Relaxed structures: F-43m ZnSe(100) on Fd-3m ZnGa2O4(100)

2 cells of ZnSe(100) on 1 of ZnGa2O4(100), with [001] along [011]; the film is strained by +4.2% and +4.2% in the plane and −4.9% along its normal. The learned potential PET-MAD placed the film on the substrate, for up to three pairs of terminations. DFT then relaxed up to 6 Å on each side of the interface, with the rest of the substrate held and the rest of the film rigid, and the same atoms of each slab alone.

The interface (18 Ga, 36 O, 14 Se and 23 Zn atoms), relaxed in r2SCAN+rVV10:
91
Lattice="5.8848 0 0 0 5.8848 0 0 0 51.84" pbc="T T F"
O 1.43 2.676 6.773
O 4.224 3.878 6.792
Ga 5.842 3.439 7.135
Zn 2.922 2.997 7.828
O 5.827 1.24 8.93
O 0.058 4.543 8.881
Ga 1.42 0.058 9.133
O 2.95 1.308 9.054
O 2.896 4.616 9.136
Ga 4.431 5.833 9.079
Zn 0.006 2.873 10.059
O 4.272 5.873 11.038
O 1.605 0.027 11.066
Ga 2.963 1.48 11.091
Ga 2.927 4.418 11.109
O 1.61 2.937 11.188
O 4.279 2.945 11.185
Zn 5.872 0.001 12.174
O 2.942 1.605 13.086
O 2.942 4.279 13.086
Ga 1.471 2.942 13.181
Ga 4.414 2.942 13.181
O 0 1.605 13.276
O 0 4.279 13.276
Zn 2.942 0 14.221
O 1.337 2.942 15.167
O 4.548 2.942 15.167
Ga 0 1.471 15.261
Ga 0 4.414 15.261
O 1.337 0 15.357
O 4.548 0 15.357
Zn 2.942 2.942 16.302
O 0 1.337 17.247
O 0 4.548 17.247
Ga 1.471 0 17.342
Ga 4.414 0 17.342
O 2.942 1.337 17.437
O 2.942 4.548 17.437
Zn 0 2.942 18.382
O 1.605 0 19.328
O 4.279 0 19.328
Ga 2.942 1.471 19.423
Ga 2.942 4.414 19.423
O 1.605 2.942 19.518
O 4.279 2.942 19.518
Zn 0.002 0.056 20.45
O 2.945 1.618 21.414
O 2.943 4.265 21.404
Ga 1.474 2.93 21.513
Ga 4.42 2.94 21.49
O 0.02 4.282 21.504
O 0.011 1.633 21.634
Zn 3.008 5.883 22.509
Ga 5.881 4.52 23.4
O 4.631 0.005 23.549
O 1.27 3.033 23.545
O 4.552 3.032 23.501
O 1.402 0.008 23.698
Ga 5.802 1.504 23.684
Zn 2.973 3.193 24.665
Ga 1.99 0.182 25.529
O 2.766 1.785 25.9
O 2.928 4.601 26.035
Se 5.725 0.981 26.24
Zn 4.278 5.203 27.32
Zn 1.639 2.297 27.441
Se 0.058 3.813 28.623
Se 2.999 0.796 28.88
Zn 4.522 2.326 30.055
Zn 1.47 5.232 30.109
Se 0.041 0.839 31.433
Se 2.995 3.759 31.399
Zn 1.519 2.298 32.745
Zn 4.462 5.24 32.745
Se 2.991 0.827 34.086
Se 0.048 3.769 34.086
Zn 4.462 2.298 35.428
Zn 1.519 5.24 35.428
Se 0.048 0.827 36.77
Se 2.991 3.769 36.77
Zn 1.519 2.298 38.111
Zn 4.462 5.24 38.111
Se 2.991 0.827 39.453
Se 0.048 3.769 39.453
Zn 4.477 2.318 40.785
Zn 1.499 5.224 40.787
Se 0.046 0.83 42.149
Se 2.989 3.77 42.149
Zn 1.899 1.924 43.376
Zn 4.082 5.625 43.373
Se 2.975 0.814 45.069

The strained slab of F-43m ZnSe(100) alone (14 Se and 14 Zn atoms), relaxed in r2SCAN+rVV10:
28
Lattice="5.8848 0 0 0 5.8848 0 0 0 33.6" pbc="T T F"
Se 0.04 0.829 7.16
Zn 1.132 1.918 8.857
Zn 4.837 5.623 8.859
Se 2.983 0.827 10.085
Se 0.041 3.769 10.084
Zn 4.431 2.32 11.445
Zn 1.535 5.215 11.444
Se 0.041 0.825 12.763
Se 2.983 3.768 12.797
Zn 1.512 2.296 14.116
Zn 4.454 5.238 14.116
Se 2.983 0.825 15.458
Se 0.04 3.767 15.458
Zn 4.454 2.296 16.799
Zn 1.512 5.238 16.799
Se 0.04 0.825 18.141
Se 2.983 3.767 18.141
Zn 1.512 2.296 19.482
Zn 4.454 5.238 19.482
Se 2.983 0.825 20.824
Se 0.04 3.767 20.824
Zn 4.469 2.316 22.156
Zn 1.492 5.222 22.158
Se 0.038 0.828 23.52
Se 2.982 3.768 23.52
Zn 1.891 1.922 24.747
Zn 4.074 5.623 24.744
Se 2.967 0.812 26.44

The interface (18 Ga, 36 O, 14 Se and 23 Zn atoms), relaxed in r2SCAN+rVV10:
91
Lattice="5.8848 0 0 0 5.8848 0 0 0 51.84" pbc="T T F"
O 1.332 3.342 6.616
O 4.409 5.254 7.004
Ga 5.814 4.226 7.088
Zn 2.412 2.984 8.084
Ga 4.343 5.882 8.805
O 5.83 1.241 8.933
O 2.846 1.336 9.022
O 0.041 4.487 9.02
Ga 1.335 0.024 9.249
O 2.821 4.586 9.159
Zn 5.871 2.815 10.086
O 4.246 0.009 10.965
O 1.597 0.03 11.128
Ga 2.969 1.47 11.117
Ga 2.954 4.426 11.118
O 1.618 2.926 11.202
O 4.271 2.94 11.201
Zn 5.804 0 12.162
O 2.942 1.605 13.097
O 2.942 4.279 13.097
Ga 1.471 2.942 13.192
Ga 4.414 2.942 13.192
O 0 1.605 13.287
O 0 4.279 13.287
Zn 2.942 0 14.232
O 1.337 2.942 15.177
O 4.548 2.942 15.177
Ga 0 1.471 15.272
Ga 0 4.414 15.272
O 1.337 0 15.367
O 4.548 0 15.367
Zn 2.942 2.942 16.312
O 0 1.337 17.258
O 0 4.548 17.258
Ga 1.471 0 17.353
Ga 4.414 0 17.353
O 2.942 1.337 17.448
O 2.942 4.548 17.448
Zn 0 2.942 18.393
O 1.605 0 19.338
O 4.279 0 19.338
Ga 2.942 1.471 19.433
Ga 2.942 4.414 19.433
O 1.605 2.942 19.528
O 4.279 2.942 19.528
Zn 0.002 5.818 20.464
O 2.946 1.622 21.416
O 2.947 4.266 21.42
O 0.009 1.592 21.52
Ga 4.42 2.942 21.506
Ga 1.458 2.971 21.515
O 5.864 4.253 21.657
Zn 3.062 5.882 22.502
Ga 0.024 1.342 23.412
O 4.546 2.822 23.54
O 1.275 2.865 23.502
O 1.429 5.852 23.627
O 4.627 0 23.664
Ga 5.784 4.359 23.785
Zn 2.887 2.575 24.591
Ga 1.86 5.611 25.478
O 0.322 4.648 25.651
O 1.977 1.443 25.948
Se 3.353 4.081 26.436
Zn 5.378 4.834 27.381
Zn 2.337 2.21 27.673
Se 3.953 0.72 28.813
Se 0.836 3.619 28.995
Zn 2.414 5.181 30.169
Zn 5.242 2.16 30.308
Se 0.91 0.705 31.563
Se 3.801 3.682 31.58
Zn 2.357 2.191 32.901
Zn 5.299 5.133 32.901
Se 3.828 0.719 34.242
Se 0.886 3.662 34.242
Zn 5.299 2.191 35.584
Zn 2.357 5.133 35.584
Se 0.886 0.719 36.926
Se 3.828 3.662 36.926
Zn 2.357 2.191 38.267
Zn 5.299 5.133 38.267
Se 3.828 0.719 39.609
Se 0.886 3.662 39.609
Zn 5.279 2.174 40.943
Zn 2.372 5.153 40.941
Se 0.885 0.721 42.305
Se 3.826 3.665 42.305
Zn 1.977 2.575 43.529
Zn 5.679 4.759 43.532
Se 0.87 3.649 45.225

The interface (18 Ga, 36 O, 14 Se and 23 Zn atoms), relaxed in r2SCAN+rVV10:
91
Lattice="5.8848 0 0 0 5.8848 0 0 0 50.4" pbc="T T F"
O 1.332 3.342 6.867
Ga 5.814 4.226 7.338
O 4.409 5.254 7.255
Zn 2.412 2.984 8.334
Ga 4.343 5.882 9.056
O 5.83 1.241 9.184
O 2.846 1.336 9.273
O 0.041 4.487 9.271
O 2.821 4.586 9.41
Ga 1.335 0.024 9.5
Zn 5.871 2.815 10.337
O 4.246 0.009 11.216
O 1.597 0.03 11.378
Ga 2.969 1.47 11.368
Ga 2.954 4.426 11.368
O 1.618 2.926 11.452
O 4.271 2.94 11.452
Zn 5.804 0 12.413
O 2.942 1.605 13.347
O 2.942 4.279 13.347
Ga 1.471 2.942 13.442
Ga 4.414 2.942 13.442
O 0 1.605 13.537
O 0 4.279 13.537
Zn 2.942 0 14.482
O 1.337 2.942 15.428
O 4.548 2.942 15.428
Ga 0 1.471 15.523
Ga 0 4.414 15.523
O 1.337 0 15.618
O 4.548 0 15.618
Zn 2.942 2.942 16.563
O 0 1.337 17.508
O 0 4.548 17.508
Ga 1.471 0 17.603
Ga 4.414 0 17.603
O 2.942 1.337 17.698
O 2.942 4.548 17.698
Zn 0 2.942 18.644
O 1.605 0 19.589
O 4.279 0 19.589
Ga 2.942 1.471 19.684
Ga 2.942 4.414 19.684
O 1.605 2.942 19.779
O 4.279 2.942 19.779
Zn 0.002 5.826 20.712
O 2.949 1.613 21.662
O 2.945 4.276 21.677
O 5.883 1.608 21.764
Ga 1.482 2.946 21.768
Ga 4.408 2.953 21.752
O 0.006 4.24 21.889
Zn 3.013 0.009 22.806
Ga 5.853 1.372 23.646
O 1.321 2.84 23.778
O 4.536 2.857 23.791
O 1.351 0.011 23.868
Ga 5.843 4.347 23.922
O 4.628 5.852 23.867
Zn 2.922 2.617 24.964
O 0.192 4.561 25.789
Ga 1.586 5.772 25.781
O 3.023 0.966 25.916
Zn 4.541 5.701 26.374
Se 2.987 3.996 27.224
Se 0.241 1.38 27.391
Zn 4.46 2.637 28.665
Zn 1.486 5.578 28.71
Se 3.045 1.122 30.003
Se 0.069 4.078 30.023
Zn 1.57 2.602 31.331
Zn 4.509 5.56 31.353
Se 0.093 1.141 32.676
Se 3.035 4.084 32.676
Zn 4.506 2.613 34.018
Zn 1.564 5.555 34.018
Se 3.035 1.141 35.36
Se 0.093 4.084 35.36
Zn 1.564 2.613 36.701
Zn 4.506 5.555 36.701
Se 0.093 1.141 38.043
Se 3.035 4.084 38.043
Zn 4.506 2.613 39.384
Zn 1.564 5.555 39.384
Se 3.026 1.138 40.728
Se 0.096 4.09 40.728
Zn 1.56 2.614 42.088
Zn 4.501 5.555 42.088
Se 5.85 1.264 43.477
Se 3.152 3.964 43.48
Zn 1.555 5.553 43.55

The strained slab of F-43m ZnSe(100) alone (14 Se and 14 Zn atoms), relaxed in r2SCAN+rVV10:
28
Lattice="5.8848 0 0 0 5.8848 0 0 0 30.24" pbc="T T F"
Zn 4.513 5.552 6.933
Se 0.22 1.26 7.005
Se 2.919 3.959 7.005
Zn 4.512 2.608 8.394
Zn 1.567 5.549 8.392
Se 3.05 1.126 9.755
Se 0.092 4.085 9.757
Zn 1.574 2.607 11.089
Zn 4.516 5.551 11.104
Se 0.103 1.135 12.434
Se 3.045 4.078 12.434
Zn 4.516 2.607 13.775
Zn 1.574 5.549 13.775
Se 3.045 1.135 15.117
Se 0.103 4.078 15.117
Zn 1.574 2.607 16.459
Zn 4.516 5.549 16.459
Se 0.103 1.135 17.8
Se 3.045 4.078 17.8
Zn 4.516 2.607 19.142
Zn 1.574 5.549 19.142
Se 3.037 1.132 20.486
Se 0.106 4.084 20.485
Zn 1.57 2.608 21.846
Zn 4.511 5.549 21.845
Se 5.86 1.258 23.234
Se 3.162 3.958 23.238
Zn 1.565 5.547 23.307
